Relaxed surfaces of Ag2ZnSiO4 (Pc)

Miller indices refer to the conventional cell with roughly a = 5.4 Å, b = 5.5 Å, c = 8.8 Å, beta = 127.6°. A slab's termination, or an adsorbate's site, needn't be the most stable one. Unless it was free, the lattice is the bulk crystal's, which may come from another functional.

A (010) slab with OH added as an adsorbate (8 Ag, 1 H, 17 O, 4 Si and 4 Zn atoms, net moment 1 μB), relaxed in r2SCAN with the first 9 atoms held:
34
Lattice="5.4667 0 0 -0.1249 6.9603 0 0 0 23.6366" pbc="T T F"
O 2.247 6.526 5.964
O 1.937 3.834 6.229
Ag 0.053 6.954 6.347
Ag 2.599 1.686 6.437
Zn 0.115 3.644 6.628
O 4.312 5.006 6.629
Si 2.689 5.201 6.765
O 4.99 1.989 7.349
O 2.272 5.34 8.365
Si 5.427 1.71 8.915
O 1.568 1.467 9.008
Ag -0.058 5.266 9.062
Zn 2.596 6.939 9.411
O 4.619 0.405 9.462
Ag 2.715 3.391 9.535
O 5.052 3.048 9.783
O 2.022 6.51 11.268
Zn 5.349 3.53 11.678
O 4.212 5.081 11.719
Ag 5.426 0.188 11.847
O 1.78 3.914 11.926
Ag 2.433 1.709 12.036
Si 2.657 5.277 12.145
O 4.648 2.089 12.81
O 2.62 5.723 13.725
Si 4.863 2.076 14.453
O 0.989 1.819 14.727
Zn 2.115 0.304 14.789
Ag 4.544 5.66 14.802
O 4.002 0.823 15.089
O 4.367 3.496 15.073
Ag 2.031 3.769 15.147
O 0.976 5.87 15.844
H 0.741 6.08 16.754

A (010) slab with O added as an adsorbate (8 Ag, 17 O, 4 Si and 4 Zn atoms), relaxed in r2SCAN with the first 9 atoms held:
33
Lattice="5.4667 0 0 -0.1249 6.9603 0 0 0 23.6366" pbc="T T F"
O 2.247 6.526 5.964
O 1.937 3.834 6.229
Ag 0.053 6.954 6.347
Ag 2.599 1.686 6.437
Zn 0.115 3.644 6.628
O 4.312 5.006 6.629
Si 2.689 5.201 6.765
O 4.99 1.989 7.349
O 2.272 5.34 8.365
Si 5.435 1.701 8.914
O 1.567 1.412 9
Ag -0.059 5.267 9.047
Ag 2.774 3.329 9.387
O 4.614 0.404 9.471
Zn 2.596 6.899 9.461
O 5.087 3.043 9.785
O 2.104 6.503 11.356
Zn 0.013 3.612 11.65
O 1.94 3.835 11.695
Ag 5.429 0.237 11.816
O 4.304 5.119 11.781
Ag 2.642 1.693 11.969
Si 2.725 5.194 12.154
O 4.844 2.259 12.906
O 2.481 5.4 13.754
Zn 2.507 0.159 14.407
Si 5.257 1.85 14.426
O 1.37 1.577 14.551
O 4.303 0.627 14.903
Ag 5.157 5.754 15.064
Ag 2.671 3.558 15.246
O 4.849 2.997 15.567
O 0.494 3.993 15.674

A (010) slab with O added as an adsorbate (8 Ag, 17 O, 4 Si and 4 Zn atoms), relaxed in r2SCAN with the first 9 atoms held:
33
Lattice="5.4667 0 0 -0.1249 6.9603 0 0 0 23.6366" pbc="T T F"
O 2.247 6.526 5.964
O 1.937 3.834 6.229
Ag 0.053 6.954 6.347
Ag 2.599 1.686 6.437
Zn 0.115 3.644 6.628
O 4.312 5.006 6.629
Si 2.689 5.201 6.765
O 4.99 1.989 7.349
O 2.272 5.34 8.365
Si 5.423 1.688 8.909
O 1.555 1.418 9.031
Ag -0.071 5.241 9.083
O 4.607 0.375 9.428
Ag 2.713 3.349 9.472
Zn 2.581 6.901 9.482
O 5.038 3.033 9.77
O 2.252 6.528 11.405
Zn 5.379 3.378 11.68
O 1.789 3.911 11.719
Ag -0.062 6.851 11.671
Ag 2.636 1.809 12.138
O 4.24 4.893 12.097
Si 2.651 5.187 12.237
O 4.928 1.854 12.759
O 2.321 5.422 13.877
O 1.562 1.09 14.212
Si 0 1.642 14.334
Ag 0.04 5.006 14.504
Zn 3.096 0.224 14.65
O 4.817 6.914 14.594
O 0.74 3.151 14.707
Ag 3.104 3.614 14.72
O 4.089 1.935 15.307

A (010) slab with O2H added as an adsorbate (8 Ag, 1 H, 18 O, 4 Si and 4 Zn atoms, net moment 1 μB), relaxed in r2SCAN with the first 9 atoms held:
35
Lattice="5.4667 0 0 -0.1249 6.9603 0 0 0 23.6366" pbc="T T F"
O 2.247 6.526 5.964
O 1.937 3.834 6.229
Ag 0.053 6.954 6.347
Ag 2.599 1.686 6.437
Zn 0.115 3.644 6.628
O 4.312 5.006 6.629
Si 2.689 5.201 6.765
O 4.99 1.989 7.349
O 2.272 5.34 8.365
Si 5.426 1.694 8.913
O 1.559 1.432 9.022
Ag -0.053 5.233 9.073
O 4.622 0.374 9.437
Zn 2.595 6.916 9.445
Ag 2.717 3.364 9.475
O 5.039 3.029 9.788
O 2.199 6.481 11.328
Zn 5.373 3.445 11.691
O 1.818 3.833 11.735
Ag -0.092 6.942 11.727
Ag 2.616 1.699 12.121
O 4.221 4.939 12.124
Si 2.61 5.172 12.231
O 4.924 1.941 12.828
O 2.156 5.49 13.773
Si 5.307 1.701 14.419
Ag 5.275 5.193 14.463
Zn 2.708 0.199 14.585
O 1.464 1.577 14.589
O 4.549 0.333 14.885
Ag 2.709 3.644 15.167
O 4.808 2.98 15.284
H 0.001 3.374 16.508
O 1.245 4.755 16.476
O 0.587 3.868 17.232

A (010) slab with O2H added as an adsorbate (8 Ag, 1 H, 18 O, 4 Si and 4 Zn atoms, net moment 1 μB), relaxed in r2SCAN with the first 9 atoms held:
35
Lattice="5.4667 0 0 -0.1249 6.9603 0 0 0 23.6366" pbc="T T F"
O 2.247 6.526 5.964
O 1.937 3.834 6.229
Ag 0.053 6.954 6.347
Ag 2.599 1.686 6.437
Zn 0.115 3.644 6.628
O 4.312 5.006 6.629
Si 2.689 5.201 6.765
O 4.99 1.989 7.349
O 2.272 5.34 8.365
Si 5.427 1.693 8.913
O 1.563 1.448 9.022
Ag -0.061 5.22 9.094
O 4.63 0.365 9.429
Zn 2.597 6.927 9.428
Ag 2.697 3.38 9.502
O 5.02 3.015 9.803
O 2.212 6.472 11.301
Zn 5.338 3.394 11.716
Ag -0.1 6.852 11.718
O 1.785 3.823 11.767
Ag 2.621 1.686 12.155
O 4.192 4.897 12.173
Si 2.586 5.172 12.233
O 4.987 1.842 12.84
O 2.093 5.562 13.745
Si 5.303 1.757 14.466
Ag -0.014 4.983 14.45
O 1.474 1.638 14.698
Zn 2.668 0.151 14.791
O 4.583 0.379 15.004
O 4.698 3.068 15.198
Ag 2.489 3.643 15.278
H 4.363 6.553 16.34
O 2.75 5.635 16.404
O 3.973 5.827 16.955

A (010) slab with OH added as an adsorbate (8 Ag, 1 H, 17 O, 4 Si and 4 Zn atoms, net moment 1 μB), relaxed in r2SCAN with the first 9 atoms held:
34
Lattice="5.4667 0 0 -0.1249 6.9603 0 0 0 23.6366" pbc="T T F"
O 2.247 6.526 5.964
O 1.937 3.834 6.229
Ag 0.053 6.954 6.347
Ag 2.599 1.686 6.437
Zn 0.115 3.644 6.628
O 4.312 5.006 6.629
Si 2.689 5.201 6.765
O 4.99 1.989 7.349
O 2.272 5.34 8.365
Si -0.028 1.69 8.911
O 1.58 1.448 8.992
Ag -0.073 5.228 9.124
O 4.639 0.367 9.432
Zn 2.609 6.925 9.429
Ag 2.717 3.383 9.506
O 5.046 3.017 9.794
O 2.152 6.52 11.311
Zn 5.333 3.45 11.71
O 1.786 3.883 11.792
Ag -0.099 6.948 11.833
Ag 2.507 1.717 12.039
O 4.211 4.981 11.951
Si 2.635 5.236 12.211
O 4.792 1.918 12.784
O 2.284 5.571 13.774
Si 4.941 1.841 14.432
Ag 2.032 3.633 14.624
O 1.092 1.748 14.785
Zn 2.331 0.176 15.005
O 4.186 0.561 15.039
O 4.252 3.222 15.001
Ag 5.268 4.953 15.42
O 1.104 6.281 16.359
H 0.643 0.007 16.7

A (010) slab with O added as an adsorbate (8 Ag, 17 O, 4 Si and 4 Zn atoms), relaxed in r2SCAN with the first 9 atoms held:
33
Lattice="5.4667 0 0 -0.1249 6.9603 0 0 0 23.6366" pbc="T T F"
O 2.247 6.526 5.964
O 1.937 3.834 6.229
Ag 0.053 6.954 6.347
Ag 2.599 1.686 6.437
Zn 0.115 3.644 6.628
O 4.312 5.006 6.629
Si 2.689 5.201 6.765
O 4.99 1.989 7.349
O 2.272 5.34 8.365
Si 5.431 1.675 8.908
O 1.564 1.401 9.019
Ag -0.04 5.206 9.093
O 4.626 0.352 9.423
Ag 2.766 3.327 9.398
Zn 2.606 6.895 9.457
O 5.056 3.002 9.792
O 2.231 6.587 11.409
O 1.794 3.999 11.557
Ag 0.036 0.015 11.729
Zn 5.398 3.428 11.711
Ag 2.433 1.801 11.967
O 4.254 4.962 11.996
Si 2.666 5.213 12.184
O 4.627 1.915 12.728
O 2.351 5.411 13.821
O 1.179 2.588 13.852
Si 5.124 1.951 14.328
Zn 2.195 0.313 14.412
Ag 2.793 3.366 14.71
Ag 5.229 5.458 14.772
O 0.343 0.526 14.873
O 3.541 1.477 15.035
O 4.774 3.471 15.05

A (010) slab with O added as an adsorbate (8 Ag, 17 O, 4 Si and 4 Zn atoms), relaxed in r2SCAN with the first 9 atoms held:
33
Lattice="5.4667 0 0 -0.1249 6.9603 0 0 0 23.6366" pbc="T T F"
O 2.247 6.526 5.964
O 1.937 3.834 6.229
Ag 0.053 6.954 6.347
Ag 2.599 1.686 6.437
Zn 0.115 3.644 6.628
O 4.312 5.006 6.629
Si 2.689 5.201 6.765
O 4.99 1.989 7.349
O 2.272 5.34 8.365
Si 5.424 1.675 8.91
O 1.558 1.405 9.023
Ag -0.043 5.195 9.095
O 4.625 0.346 9.419
Ag 2.76 3.329 9.394
Zn 2.601 6.899 9.451
O 5.043 2.995 9.802
O 2.223 6.597 11.401
O 1.78 4.012 11.527
Ag 0.017 0.024 11.729
Zn 5.383 3.428 11.725
Ag 2.38 1.801 11.972
O 4.239 4.969 12.007
Si 2.648 5.217 12.172
O 4.575 1.911 12.725
O 1.097 2.647 13.813
O 2.306 5.406 13.807
Si 5.064 1.969 14.328
Zn 2.151 0.292 14.419
Ag 2.726 3.373 14.681
Ag 5.152 5.491 14.761
O 0.309 0.564 14.892
O 3.474 1.488 15.023
O 4.7 3.488 15.047

A (010) slab with O2H added as an adsorbate (8 Ag, 1 H, 18 O, 4 Si and 4 Zn atoms, net moment 1 μB), relaxed in r2SCAN with the first 9 atoms held:
35
Lattice="5.4667 0 0 -0.1249 6.9603 0 0 0 23.6366" pbc="T T F"
O 2.247 6.526 5.964
O 1.937 3.834 6.229
Ag 0.053 6.954 6.347
Ag 2.599 1.686 6.437
Zn 0.115 3.644 6.628
O 4.312 5.006 6.629
Si 2.689 5.201 6.765
O 4.99 1.989 7.349
O 2.272 5.34 8.365
Si 5.425 1.703 8.913
O 1.559 1.433 9.019
Ag -0.06 5.276 9.052
Zn 2.59 6.918 9.447
O 4.61 0.403 9.467
Ag 2.733 3.353 9.466
O 5.06 3.053 9.767
O 2.108 6.51 11.337
Zn -0.044 3.538 11.64
Ag 0.009 0.188 11.811
O 1.87 3.873 11.777
O 4.285 5.08 11.827
Ag 2.544 1.687 12.14
Si 2.7 5.226 12.162
O 4.791 2.121 12.817
O 2.552 5.486 13.776
Si 5.057 1.964 14.441
Ag 4.705 5.596 14.61
O 1.158 1.556 14.653
Ag 2.517 3.306 14.833
Zn 2.263 0.05 14.901
O 4.098 0.748 14.981
O 4.809 3.4 15.179
O 0.843 5.905 16.079
H 0.482 4.07 16.323
O 1.305 4.631 16.455

A (010) slab with O2H added as an adsorbate (8 Ag, 1 H, 18 O, 4 Si and 4 Zn atoms, net moment 1 μB), relaxed in r2SCAN with the first 9 atoms held:
35
Lattice="5.4667 0 0 -0.1249 6.9603 0 0 0 23.6366" pbc="T T F"
O 2.247 6.526 5.964
O 1.937 3.834 6.229
Ag 0.053 6.954 6.347
Ag 2.599 1.686 6.437
Zn 0.115 3.644 6.628
O 4.312 5.006 6.629
Si 2.689 5.201 6.765
O 4.99 1.989 7.349
O 2.272 5.34 8.365
Si 5.406 1.696 8.918
O 1.537 1.431 9.055
Ag -0.059 5.225 9.064
O 4.601 0.371 9.422
Ag 2.665 3.381 9.518
Zn 2.574 6.912 9.461
O 5 3.035 9.786
O 2.254 6.408 11.33
Ag -0.09 6.755 11.628
Zn 5.311 3.363 11.704
O 1.761 3.786 11.76
Ag 2.532 1.638 12.237
Si 2.542 5.117 12.304
O 4.168 4.827 12.369
O 4.896 1.757 12.715
O 1.982 5.484 13.781
Si 5.166 1.646 14.346
Ag 5.086 5.007 14.507
O 1.32 1.554 14.596
Zn 2.549 0.106 14.774
O 4.45 0.273 14.896
O 4.542 2.957 15.069
Ag 2.387 3.556 15.31
O 0.796 4.984 16.334
O 1.381 6.269 16.511
H 0.611 6.828 16.72

A (010) slab with O2H added as an adsorbate (8 Ag, 1 H, 18 O, 4 Si and 4 Zn atoms, net moment 1 μB), relaxed in r2SCAN with the first 9 atoms held:
35
Lattice="5.4667 0 0 -0.1249 6.9603 0 0 0 23.6366" pbc="T T F"
O 2.247 6.526 5.964
O 1.937 3.834 6.229
Ag 0.053 6.954 6.347
Ag 2.599 1.686 6.437
Zn 0.115 3.644 6.628
O 4.312 5.006 6.629
Si 2.689 5.201 6.765
O 4.99 1.989 7.349
O 2.272 5.34 8.365
Si 5.431 1.698 8.911
O 1.567 1.435 9.012
Ag -0.074 5.265 9.059
O 4.618 0.395 9.463
Ag 2.734 3.354 9.457
Zn 2.592 6.916 9.451
O 5.059 3.042 9.773
O 2.124 6.538 11.352
Zn -0.059 3.51 11.653
Ag 5.459 0.146 11.829
O 1.847 3.907 11.779
O 4.282 5.061 11.816
Ag 2.512 1.73 12.099
Si 2.708 5.242 12.166
O 4.772 2.087 12.817
O 2.584 5.501 13.785
Si 5.046 1.945 14.441
O 1.149 1.545 14.635
Ag 2.458 3.33 14.736
Ag 4.669 5.56 14.721
Zn 2.257 0.055 14.937
O 4.115 0.713 15.014
O 4.767 3.378 15.174
O 0.848 5.92 16.103
H 0.562 4.103 16.509
O 1.373 4.662 16.514

A (010) slab (8 Ag, 16 O, 4 Si and 4 Zn atoms), relaxed in r2SCAN with the first 9 atoms held:
32
Lattice="5.4667 0 0 -0.1249 6.9603 0 0 0 23.6366" pbc="T T F"
O 2.247 6.526 5.964
O 1.937 3.834 6.229
Ag 0.053 6.954 6.347
Ag 2.599 1.686 6.437
Zn 0.115 3.644 6.628
O 4.312 5.006 6.629
Si 2.689 5.201 6.765
O 4.99 1.989 7.349
O 2.272 5.34 8.365
Si 5.42 1.692 8.914
O 1.553 1.425 9.031
Ag -0.077 5.237 9.091
O 4.609 0.374 9.433
Ag 2.707 3.354 9.451
Zn 2.581 6.905 9.462
O 5.029 3.028 9.788
O 2.235 6.506 11.369
Zn 5.377 3.423 11.697
O 1.813 3.852 11.725
Ag -0.083 6.831 11.706
Ag 2.715 1.753 12.072
O 4.224 4.904 12.131
Si 2.624 5.17 12.244
O 5.065 1.857 12.793
O 2.188 5.47 13.807
Si 0.01 1.723 14.394
Zn 2.902 0.164 14.531
O 1.633 1.526 14.536
Ag 5.257 5.169 14.723
Ag 2.841 3.473 14.807
O 4.724 0.356 14.931
O 5.034 3.049 15.193
